Relaxed structures from a DFT study of interstitial F at the coincidence interface of C54 TiSi2(001) with Ta-terminated WC-type TaN(0001)

They can include metastable forms and reference structures, such as a clean host or a free molecule. Learned potentials proposed many of the starting structures, and made any amorphous part.

A slab (FN57Si84Ta76Ti42), relaxed in r2SCAN with the first 59 atoms held:
260
Lattice="11.873 4.1324 0 2.3153 12.3972 0 0 0 34.83" pbc="T T F"
N 11.844 4.145 13.745
N 8.96 4.377 13.738
N 6.085 4.59 13.733
N 10.556 6.762 13.746
N 7.686 6.989 13.722
N 4.837 7.207 13.717
N 1.982 7.398 13.747
N 12.201 9.172 13.735
N 6.466 9.595 13.705
N 3.54 9.807 13.711
N 9.671 14.342 13.713
N 4.454 2.196 13.775
N 1.575 2.393 13.783
N 3.201 4.788 13.755
N 9.325 9.377 13.777
N 10.945 11.767 13.788
N 8.063 11.978 13.762
N 5.159 12.203 13.761
N 12.563 14.166 13.763
Ta 7.452 3.585 15.12
Ta 4.952 8.907 15.101
Ta 4.6 3.892 15.247
Ta 1.677 4.059 15.21
Ta 11.893 5.793 15.221
Ta 8.993 6.063 15.205
Ta 6.201 6.26 15.228
Ta 3.402 6.442 15.21
Ta 10.73 8.451 15.205
Ta 7.803 8.623 15.22
Ta 2.095 9.028 15.248
Ta 12.369 10.837 15.216
Ta 6.556 11.261 15.179
Ta 3.634 11.432 15.209
Ta 11.091 13.462 15.218
Ta 8.157 13.649 15.183
Ta 2.965 1.464 15.34
Ta 9.436 11.041 15.331
Ta 12.641 15.888 15.252
Si 10.111 5.504 17.448
Si 2.297 7.098 17.423
Si 11.968 9.564 17.449
Si 7.32 9.838 17.435
Si 5.025 10.939 17.399
Si 9.688 13.972 17.405
Si 5.088 2.686 17.46
Si 5.08 5.472 17.479
Si 7.348 7.04 17.46
Si 12.4 7.008 17.458
Ti 7.539 4.386 17.619
Ti 4.884 8.118 17.614
Si 2.646 9.87 17.597
Si 12.076 15.005 17.581
Ti 2.792 4.176 17.679
Ti 9.619 8.371 17.657
Ti 11.904 12.332 17.666
Ti 2.766 12.532 17.655
Ti 7.364 12.45 17.655
Si 2.771 1.491 17.88
Si 9.625 11.016 17.877
Ta 2.973 1.469 6.51
Ta 7.47 3.642 6.503
Ta 4.588 3.86 6.507
Ta 1.707 4.078 6.51
Ta 11.966 5.819 6.509
Ta 9.086 6.036 6.504
Ta 6.204 6.253 6.501
Ta 3.323 6.47 6.504
Ta 10.701 8.429 6.508
Ta 7.821 8.647 6.503
Ta 4.939 8.864 6.5
Ta 2.058 9.081 6.504
Ta 12.316 10.82 6.508
Ta 9.436 11.039 6.509
Ta 6.555 11.258 6.506
Ta 3.674 11.475 6.506
Ta 11.05 13.43 6.507
Ta 8.169 13.648 6.508
Ta 12.666 15.823 6.506
N 4.471 2.192 7.983
N 1.591 2.411 7.985
N 11.849 4.152 7.981
N 8.969 4.368 7.977
N 6.086 4.585 7.977
N 3.206 4.802 7.981
N 10.585 6.762 7.981
N 7.704 6.979 7.975
N 4.822 7.195 7.974
N 1.941 7.413 7.979
N 12.2 9.153 7.983
N 9.32 9.373 7.981
N 6.439 9.59 7.975
N 3.556 9.807 7.976
N 10.934 11.763 7.983
N 8.055 11.981 7.982
N 5.172 12.2 7.982
N 12.549 14.155 7.98
N 9.668 14.371 7.98
Ta 2.971 1.469 9.411
Ta 7.468 3.642 9.397
Ta 4.586 3.859 9.404
Ta 1.706 4.077 9.408
Ta 11.964 5.819 9.407
Ta 9.084 6.036 9.399
Ta 6.204 6.253 9.395
Ta 3.322 6.469 9.399
Ta 10.7 8.429 9.405
Ta 7.821 8.647 9.398
Ta 4.939 8.864 9.392
Ta 2.058 9.08 9.4
Ta 12.316 10.82 9.406
Ta 9.436 11.039 9.409
Ta 6.554 11.258 9.401
Ta 3.672 11.475 9.402
Ta 11.05 13.429 9.404
Ta 8.168 13.647 9.404
Ta 12.665 15.823 9.402
N 4.823 7.195 10.845
N 6.442 9.592 10.847
N 3.555 9.808 10.849
N 4.466 2.191 10.867
N 1.59 2.409 10.869
N 11.846 4.152 10.86
N 8.968 4.368 10.852
N 6.084 4.584 10.852
N 3.205 4.799 10.859
N 10.582 6.762 10.859
N 7.703 6.98 10.851
N 1.944 7.412 10.858
N 12.2 9.154 10.862
N 9.322 9.376 10.861
N 10.935 11.761 10.865
N 8.057 11.98 10.861
N 5.171 12.204 10.863
N 12.551 14.155 10.86
N 9.668 14.368 10.855
Ta 2.965 1.468 12.334
Ta 7.467 3.639 12.291
Ta 4.583 3.855 12.313
Ta 1.704 4.075 12.317
Ta 11.957 5.819 12.316
Ta 9.082 6.037 12.303
Ta 6.2 6.252 12.294
Ta 3.327 6.464 12.304
Ta 10.699 8.433 12.312
Ta 7.825 8.654 12.299
Ta 4.942 8.866 12.281
Ta 2.059 9.081 12.308
Ta 12.321 10.821 12.314
Ta 9.443 11.039 12.332
Ta 6.557 11.261 12.303
Ta 3.67 11.477 12.304
Ta 11.054 13.424 12.311
Ta 8.168 13.643 12.307
Ta 12.662 15.821 12.311
Ti 3.792 6.249 19.621
Ti 8.611 6.255 19.619
Si 8.683 3.511 19.706
Si 6.182 4.843 19.687
Si 10.969 4.838 19.72
Si 1.405 4.874 19.689
Si 10.998 7.624 19.678
Si 6.228 7.657 19.69
Si 3.727 8.991 19.703
Ti 6.155 10.379 19.698
Si 13.294 11.805 19.721
Ti 8.563 14.52 19.717
Ti 1.457 2.144 19.799
Si 3.915 3.474 19.783
Si 8.491 9.03 19.775
Ti 10.946 10.357 19.798
Si 3.855 11.778 19.788
Si 8.534 11.793 19.833
Si 6.19 13.106 19.834
Si 10.865 13.125 19.804
Ti 13.298 14.519 19.776
Si 3.794 4.875 21.842
Si 8.546 4.875 21.832
Ti 6.202 6.247 21.832
Si 3.847 7.627 21.823
Si 8.606 7.628 21.837
Si 6.131 8.972 21.845
Si 1.448 0.722 21.891
Ti 3.857 2.12 21.924
Si 1.501 3.544 21.889
Si 6.274 3.529 21.872
Ti 1.436 6.249 21.853
Ti 10.968 6.251 21.862
Si 10.9 8.955 21.887
Ti 3.788 10.367 21.875
Ti 8.544 10.377 21.923
Si 6.2 11.741 21.903
Si 10.942 11.778 21.896
Si 8.514 13.15 21.919
Si 13.267 13.123 21.878
Ti 10.914 14.544 21.885
Si 13.317 15.91 21.888
Si 0.303 1.429 24.004
Si 2.604 2.81 24.002
Si 7.363 2.792 24.032
Ti 5.013 4.178 23.998
Ti 9.767 4.194 23.995
Si 2.666 5.567 23.991
Si 7.421 5.575 23.992
Si 4.971 6.918 23.95
Si 9.718 6.934 23.984
Ti 2.628 8.309 23.985
Ti 7.376 8.318 23.983
Ti 12.134 8.309 24.008
Si 5.03 9.708 23.965
Si 9.794 9.691 24.017
Si 12.098 11.047 23.973
Si 2.573 11.067 24.013
Si 7.335 11.087 24.041
Ti 4.975 12.451 24.003
Ti 9.744 12.46 24.029
Si 7.393 13.829 24.049
Si 12.141 13.847 23.976
Si 2.66 1.458 26.106
Si 5.012 5.598 26.107
Si 9.761 5.59 26.116
Si 2.585 6.926 26.131
Si 7.309 6.94 26.128
Si 12.098 6.921 26.128
Ti 4.989 8.316 26.086
Si 2.662 9.683 26.139
Si 7.403 9.712 26.131
Si 12.147 9.717 26.122
Si 4.979 11.045 26.104
Si 9.746 11.033 26.126
Ti 12.14 12.444 26.08
Si 12.104 15.185 26.119
Si 5.021 2.798 26.151
Ti 2.633 4.181 26.169
Ti 7.401 4.195 26.194
Ti 9.739 8.307 26.178
Ti 2.588 12.449 26.196
Si 9.808 13.82 26.216
Ti 7.377 12.453 26.26
Ti 1.429 2.115 28.241
Si 1.337 4.912 28.247
Si 6.036 4.933 28.236
Ti 8.501 6.261 28.239
Ti 6.189 10.393 28.243
Si 3.909 11.618 28.241
Si 5.901 13.157 28.211
Si 8.711 3.346 28.262
Si 3.95 3.429 28.268
Si 10.747 4.944 28.254
Ti 3.773 6.233 28.27
Si 11.062 7.6 28.267
Si 1.442 7.668 28.261
Si 6.133 7.694 28.286
Si 3.848 8.924 28.29
Si 8.422 9.014 28.28
Ti 10.941 10.388 28.259
Si 8.739 11.738 28.337
Si 11.1 13.008 28.306
Ti 8.531 14.512 28.32
Ti 13.353 14.536 28.253
F 8.474 12.918 29.725

A slab (FN57Si84Ta76Ti42), relaxed in r2SCAN with the first 59 atoms held:
260
Lattice="11.873 4.1324 0 2.3153 12.3972 0 0 0 34.83" pbc="T T F"
N 11.844 4.145 13.745
N 8.96 4.377 13.738
N 6.085 4.59 13.733
N 10.556 6.762 13.746
N 7.686 6.989 13.722
N 4.837 7.207 13.717
N 1.982 7.398 13.747
N 12.201 9.172 13.735
N 6.466 9.595 13.705
N 3.54 9.807 13.711
N 9.671 14.342 13.713
N 4.454 2.196 13.775
N 1.575 2.393 13.783
N 3.201 4.788 13.755
N 9.325 9.377 13.777
N 10.945 11.767 13.788
N 8.063 11.978 13.762
N 5.159 12.203 13.761
N 12.563 14.166 13.763
Ta 7.452 3.585 15.12
Ta 4.952 8.907 15.101
Ta 4.6 3.892 15.247
Ta 1.677 4.059 15.21
Ta 11.893 5.793 15.221
Ta 8.993 6.063 15.205
Ta 6.201 6.26 15.228
Ta 3.402 6.442 15.21
Ta 10.73 8.451 15.205
Ta 7.803 8.623 15.22
Ta 2.095 9.028 15.248
Ta 12.369 10.837 15.216
Ta 6.556 11.261 15.179
Ta 3.634 11.432 15.209
Ta 11.091 13.462 15.218
Ta 8.157 13.649 15.183
Ta 2.965 1.464 15.34
Ta 9.436 11.041 15.331
Ta 12.641 15.888 15.252
Si 10.111 5.504 17.448
Si 2.297 7.098 17.423
Si 11.968 9.564 17.449
Si 7.32 9.838 17.435
Si 5.025 10.939 17.399
Si 9.688 13.972 17.405
Si 5.088 2.686 17.46
Si 5.08 5.472 17.479
Si 7.348 7.04 17.46
Si 12.4 7.008 17.458
Ti 7.539 4.386 17.619
Ti 4.884 8.118 17.614
Si 2.646 9.87 17.597
Si 12.076 15.005 17.581
Ti 2.792 4.176 17.679
Ti 9.619 8.371 17.657
Ti 11.904 12.332 17.666
Ti 2.766 12.532 17.655
Ti 7.364 12.45 17.655
Si 2.771 1.491 17.88
Si 9.625 11.016 17.877
Ta 2.973 1.469 6.511
Ta 7.47 3.642 6.504
Ta 4.588 3.86 6.507
Ta 1.707 4.078 6.51
Ta 11.966 5.819 6.509
Ta 9.086 6.036 6.504
Ta 6.204 6.253 6.501
Ta 3.323 6.47 6.504
Ta 10.701 8.429 6.508
Ta 7.821 8.647 6.503
Ta 4.939 8.864 6.5
Ta 2.058 9.081 6.505
Ta 12.316 10.82 6.508
Ta 9.436 11.039 6.509
Ta 6.555 11.258 6.506
Ta 3.674 11.475 6.506
Ta 11.05 13.43 6.507
Ta 8.169 13.648 6.508
Ta 12.666 15.823 6.506
N 4.471 2.192 7.983
N 1.591 2.411 7.985
N 11.849 4.152 7.981
N 8.969 4.368 7.977
N 6.086 4.585 7.977
N 3.206 4.802 7.981
N 10.585 6.762 7.981
N 7.704 6.979 7.975
N 4.822 7.195 7.974
N 1.941 7.413 7.979
N 12.2 9.153 7.983
N 9.32 9.373 7.981
N 6.439 9.59 7.975
N 3.556 9.807 7.976
N 10.934 11.763 7.983
N 8.055 11.981 7.982
N 5.172 12.2 7.982
N 12.549 14.155 7.98
N 9.668 14.371 7.98
Ta 2.971 1.469 9.411
Ta 7.468 3.642 9.397
Ta 4.586 3.859 9.404
Ta 1.706 4.077 9.408
Ta 11.964 5.819 9.407
Ta 9.084 6.036 9.399
Ta 6.204 6.253 9.395
Ta 3.322 6.469 9.399
Ta 10.7 8.429 9.405
Ta 7.821 8.647 9.398
Ta 4.939 8.864 9.392
Ta 2.058 9.08 9.4
Ta 12.316 10.82 9.406
Ta 9.436 11.039 9.409
Ta 6.554 11.258 9.402
Ta 3.672 11.475 9.402
Ta 11.05 13.429 9.404
Ta 8.168 13.647 9.405
Ta 12.665 15.823 9.403
N 4.823 7.195 10.845
N 6.442 9.592 10.847
N 3.555 9.808 10.849
N 4.466 2.191 10.867
N 1.59 2.409 10.869
N 11.846 4.152 10.86
N 8.968 4.368 10.852
N 6.084 4.584 10.852
N 3.205 4.799 10.859
N 10.582 6.762 10.859
N 7.703 6.98 10.851
N 1.944 7.412 10.858
N 12.2 9.154 10.862
N 9.322 9.376 10.861
N 10.935 11.761 10.865
N 8.057 11.98 10.861
N 5.171 12.204 10.863
N 12.551 14.155 10.86
N 9.668 14.368 10.855
Ta 2.965 1.468 12.335
Ta 7.467 3.639 12.291
Ta 4.583 3.855 12.313
Ta 1.704 4.075 12.317
Ta 11.957 5.819 12.316
Ta 9.082 6.037 12.303
Ta 6.2 6.252 12.294
Ta 3.327 6.464 12.304
Ta 10.699 8.433 12.312
Ta 7.825 8.654 12.299
Ta 4.942 8.866 12.282
Ta 2.059 9.081 12.308
Ta 12.321 10.821 12.314
Ta 9.443 11.039 12.332
Ta 6.557 11.261 12.303
Ta 3.67 11.477 12.304
Ta 11.054 13.424 12.311
Ta 8.168 13.643 12.307
Ta 12.662 15.821 12.311
Ti 3.791 6.249 19.619
Ti 8.613 6.255 19.616
Si 8.685 3.512 19.705
Si 6.182 4.848 19.685
Si 10.971 4.838 19.721
Si 1.404 4.874 19.695
Si 10.999 7.622 19.679
Si 6.228 7.656 19.69
Si 3.728 8.991 19.704
Ti 6.155 10.38 19.698
Si 13.293 11.803 19.723
Ti 8.564 14.523 19.712
Ti 1.46 2.145 19.807
Si 3.917 3.478 19.782
Si 8.49 9.028 19.768
Ti 10.944 10.355 19.797
Si 3.855 11.783 19.795
Si 8.532 11.797 19.827
Si 6.193 13.111 19.834
Si 10.864 13.125 19.802
Ti 13.3 14.52 19.777
Si 3.784 4.878 21.843
Si 8.549 4.877 21.829
Ti 6.203 6.245 21.835
Si 3.844 7.624 21.824
Si 8.609 7.627 21.831
Si 6.13 8.97 21.842
Si 1.447 0.722 21.908
Ti 3.847 2.131 21.922
Si 1.503 3.547 21.907
Si 6.269 3.532 21.863
Ti 10.974 6.247 21.863
Ti 1.434 6.251 21.863
Si 10.903 8.951 21.891
Ti 3.788 10.365 21.879
Ti 8.544 10.375 21.905
Si 6.191 11.747 21.903
Si 10.942 11.778 21.89
Si 13.27 13.124 21.878
Si 8.514 13.154 21.906
Ti 10.915 14.546 21.884
Si 13.324 15.912 21.89
Si 4.968 6.917 23.946
Si 0.317 1.442 24.032
Si 2.589 2.8 24.042
Si 7.364 2.809 24.019
Ti 5.011 4.185 23.988
Ti 9.771 4.192 23.993
Si 2.658 5.562 24.013
Si 7.422 5.568 23.995
Si 9.725 6.925 23.969
Ti 2.627 8.31 23.986
Ti 7.376 8.31 23.978
Ti 12.126 8.303 24.03
Si 5.027 9.699 23.966
Si 9.79 9.702 23.997
Si 2.58 11.074 24.023
Si 7.335 11.062 24.01
Si 12.095 11.063 23.979
Ti 4.985 12.463 24.027
Ti 9.737 12.454 24.015
Si 7.382 13.842 24.012
Si 12.143 13.842 23.975
Si 5.026 2.79 26.122
Si 4.992 5.594 26.098
Si 9.768 5.59 26.107
Si 2.557 6.937 26.132
Si 7.314 6.944 26.128
Ti 4.986 8.303 26.085
Ti 9.74 8.305 26.122
Si 2.678 9.693 26.134
Si 7.413 9.709 26.133
Si 12.098 9.735 26.119
Si 5.008 11.028 26.113
Si 9.693 11.045 26.148
Ti 7.37 12.455 26.141
Ti 12.121 12.461 26.101
Si 12.121 15.18 26.107
Si 2.682 1.444 26.2
Ti 2.631 4.187 26.231
Ti 7.398 4.19 26.21
Si 12.115 6.925 26.197
Ti 2.603 12.449 26.23
Si 9.79 13.824 26.154
Si 4.05 3.424 28.25
Si 1.245 4.997 28.227
Si 6.024 5.028 28.241
Si 10.729 4.95 28.238
Ti 8.502 6.241 28.237
Ti 3.745 6.251 28.246
Si 3.992 11.633 28.225
Ti 13.367 14.517 28.245
Si 8.762 3.338 28.252
Si 10.939 7.636 28.286
Si 6.141 7.7 28.293
Si 3.858 8.942 28.286
Si 8.504 8.955 28.252
Ti 6.232 10.391 28.294
Ti 10.882 10.374 28.304
Si 8.609 11.806 28.268
Si 13.269 11.82 28.288
Si 6.157 13.129 28.294
Si 10.963 13.067 28.306
Ti 8.597 14.528 28.253
Ti 1.457 2.119 28.476
F 1.449 2.118 30.279

A slab (FN57Si84Ta76Ti42), relaxed in r2SCAN with the first 59 atoms held:
260
Lattice="11.873 4.1324 0 2.3153 12.3972 0 0 0 34.83" pbc="T T F"
N 11.844 4.145 13.745
N 8.96 4.377 13.738
N 6.085 4.59 13.733
N 10.556 6.762 13.746
N 7.686 6.989 13.722
N 4.837 7.207 13.717
N 1.982 7.398 13.747
N 12.201 9.172 13.735
N 6.466 9.595 13.705
N 3.54 9.807 13.711
N 9.671 14.342 13.713
N 4.454 2.196 13.775
N 1.575 2.393 13.783
N 3.201 4.788 13.755
N 9.325 9.377 13.777
N 10.945 11.767 13.788
N 8.063 11.978 13.762
N 5.159 12.203 13.761
N 12.563 14.166 13.763
Ta 7.452 3.585 15.12
Ta 4.952 8.907 15.101
Ta 4.6 3.892 15.247
Ta 1.677 4.059 15.21
Ta 11.893 5.793 15.221
Ta 8.993 6.063 15.205
Ta 6.201 6.26 15.228
Ta 3.402 6.442 15.21
Ta 10.73 8.451 15.205
Ta 7.803 8.623 15.22
Ta 2.095 9.028 15.248
Ta 12.369 10.837 15.216
Ta 6.556 11.261 15.179
Ta 3.634 11.432 15.209
Ta 11.091 13.462 15.218
Ta 8.157 13.649 15.183
Ta 2.965 1.464 15.34
Ta 9.436 11.041 15.331
Ta 12.641 15.888 15.252
Si 10.111 5.504 17.448
Si 2.297 7.098 17.423
Si 11.968 9.564 17.449
Si 7.32 9.838 17.435
Si 5.025 10.939 17.399
Si 9.688 13.972 17.405
Si 5.088 2.686 17.46
Si 5.08 5.472 17.479
Si 7.348 7.04 17.46
Si 12.4 7.008 17.458
Ti 7.539 4.386 17.619
Ti 4.884 8.118 17.614
Si 2.646 9.87 17.597
Si 12.076 15.005 17.581
Ti 2.792 4.176 17.679
Ti 9.619 8.371 17.657
Ti 11.904 12.332 17.666
Ti 2.766 12.532 17.655
Ti 7.364 12.45 17.655
Si 2.771 1.491 17.88
Si 9.625 11.016 17.877
Ta 2.973 1.469 6.51
Ta 7.47 3.642 6.504
Ta 4.588 3.86 6.507
Ta 1.707 4.078 6.51
Ta 11.966 5.819 6.509
Ta 9.086 6.036 6.504
Ta 6.204 6.253 6.501
Ta 3.323 6.47 6.504
Ta 10.701 8.429 6.508
Ta 7.821 8.647 6.503
Ta 4.939 8.864 6.5
Ta 2.058 9.081 6.504
Ta 12.316 10.82 6.508
Ta 9.436 11.039 6.509
Ta 6.555 11.258 6.506
Ta 3.674 11.475 6.506
Ta 11.05 13.43 6.507
Ta 8.169 13.648 6.508
Ta 12.666 15.823 6.506
N 4.471 2.192 7.983
N 1.591 2.411 7.985
N 11.849 4.152 7.981
N 8.969 4.368 7.977
N 6.086 4.585 7.977
N 3.206 4.802 7.981
N 10.585 6.762 7.981
N 7.704 6.979 7.975
N 4.822 7.195 7.974
N 1.941 7.413 7.979
N 12.2 9.153 7.983
N 9.32 9.373 7.981
N 6.439 9.59 7.975
N 3.556 9.807 7.976
N 10.934 11.763 7.983
N 8.055 11.981 7.982
N 5.172 12.2 7.982
N 12.549 14.155 7.98
N 9.668 14.371 7.98
Ta 2.971 1.469 9.411
Ta 7.468 3.642 9.397
Ta 4.586 3.859 9.404
Ta 1.706 4.077 9.408
Ta 11.964 5.819 9.407
Ta 9.084 6.036 9.399
Ta 6.204 6.253 9.395
Ta 3.322 6.469 9.399
Ta 10.7 8.429 9.405
Ta 7.821 8.647 9.398
Ta 4.939 8.864 9.392
Ta 2.058 9.08 9.4
Ta 12.316 10.82 9.406
Ta 9.436 11.039 9.409
Ta 6.554 11.258 9.401
Ta 3.672 11.475 9.402
Ta 11.05 13.429 9.404
Ta 8.168 13.647 9.405
Ta 12.665 15.823 9.402
N 4.823 7.195 10.845
N 6.442 9.592 10.847
N 3.555 9.808 10.849
N 4.466 2.191 10.867
N 1.59 2.409 10.869
N 11.846 4.152 10.86
N 8.968 4.368 10.852
N 6.084 4.584 10.852
N 3.205 4.799 10.859
N 10.582 6.762 10.859
N 7.703 6.98 10.851
N 1.944 7.412 10.858
N 12.2 9.154 10.862
N 9.322 9.376 10.861
N 10.935 11.761 10.865
N 8.057 11.98 10.861
N 5.171 12.204 10.863
N 12.551 14.155 10.86
N 9.668 14.368 10.855
Ta 2.965 1.468 12.334
Ta 7.467 3.639 12.291
Ta 4.583 3.855 12.313
Ta 1.704 4.075 12.317
Ta 11.957 5.819 12.316
Ta 9.082 6.037 12.303
Ta 6.2 6.252 12.294
Ta 3.327 6.464 12.304
Ta 10.699 8.433 12.312
Ta 7.825 8.654 12.299
Ta 4.942 8.866 12.281
Ta 2.059 9.081 12.308
Ta 12.321 10.821 12.314
Ta 9.443 11.039 12.332
Ta 6.557 11.261 12.303
Ta 3.67 11.477 12.304
Ta 11.054 13.424 12.311
Ta 8.168 13.643 12.307
Ta 12.662 15.821 12.311
Ti 3.792 6.251 19.618
Ti 8.613 6.254 19.616
Si 8.684 3.509 19.706
Si 6.184 4.847 19.683
Si 10.969 4.836 19.723
Si 1.405 4.877 19.697
Si 10.999 7.624 19.68
Si 6.229 7.657 19.689
Si 3.725 8.991 19.706
Ti 6.153 10.378 19.697
Si 13.294 11.804 19.728
Ti 8.563 14.52 19.709
Ti 1.46 2.144 19.805
Si 3.915 3.476 19.776
Si 8.488 9.027 19.768
Ti 10.943 10.356 19.801
Si 3.853 11.779 19.794
Si 8.53 11.792 19.827
Si 6.192 13.106 19.83
Si 10.863 13.122 19.806
Ti 13.298 14.518 19.781
Si 3.787 4.88 21.835
Si 8.555 4.875 21.829
Ti 6.199 6.246 21.831
Si 3.84 7.626 21.828
Si 8.609 7.626 21.831
Si 6.128 8.97 21.843
Si 1.447 0.721 21.903
Ti 3.849 2.129 21.912
Si 1.502 3.543 21.903
Si 6.27 3.53 21.851
Ti 10.972 6.25 21.865
Ti 1.428 6.253 21.872
Si 10.897 8.956 21.897
Ti 3.786 10.363 21.883
Ti 8.547 10.372 21.907
Si 6.193 11.744 21.896
Si 10.947 11.777 21.901
Si 13.265 13.122 21.892
Si 8.519 13.15 21.9
Ti 10.925 14.54 21.889
Si 13.324 15.912 21.894
Si 4.969 6.922 23.95
Si 0.308 1.432 24.019
Si 2.598 2.791 24.028
Si 7.372 2.813 23.994
Ti 5.016 4.188 23.977
Ti 9.768 4.181 24
Si 2.661 5.55 23.992
Si 7.426 5.575 23.969
Si 9.729 6.939 23.98
Ti 2.631 8.318 24
Ti 7.376 8.31 23.977
Ti 12.13 8.315 24.02
Si 5.023 9.695 23.977
Si 9.794 9.708 24.017
Si 2.564 11.065 24.027
Si 7.331 11.055 23.999
Si 12.089 11.071 24.014
Ti 4.988 12.451 24.016
Ti 9.726 12.45 24.018
Si 7.383 13.84 23.996
Si 12.151 13.832 24.015
Si 5.02 2.79 26.111
Ti 7.408 4.197 26.15
Si 5.03 5.584 26.1
Si 9.775 5.582 26.107
Si 2.602 6.919 26.108
Si 7.332 6.929 26.119
Si 12.122 6.919 26.14
Ti 4.987 8.301 26.103
Si 7.387 9.71 26.12
Si 12.12 9.725 26.133
Si 4.972 11.02 26.12
Ti 7.358 12.451 26.113
Si 9.76 13.866 26.126
Si 2.716 1.422 26.164
Ti 2.625 4.178 26.198
Ti 9.754 8.315 26.167
Si 2.639 9.71 26.176
Si 9.675 11.067 26.158
Ti 12.096 12.446 26.198
Ti 2.624 12.454 26.22
Si 12.113 15.176 26.159
Ti 1.494 2.122 28.242
Si 8.686 3.441 28.247
Si 3.987 3.45 28.236
Si 6.09 4.937 28.226
Si 10.785 4.973 28.227
Ti 3.812 6.247 28.248
Ti 8.538 6.237 28.246
Si 1.594 7.567 28.225
Si 8.441 8.981 28.241
Si 4.025 11.741 28.243
Si 1.268 4.949 28.27
Si 6.208 7.627 28.254
Si 11.065 7.583 28.281
Si 3.826 8.989 28.27
Ti 6.195 10.356 28.293
Ti 10.877 10.387 28.262
Si 8.483 11.816 28.31
Si 6.231 13.103 28.322
Si 10.722 13.139 28.252
Ti 8.55 14.551 28.273
Ti 13.319 14.51 28.47
F 13.36 14.53 30.273
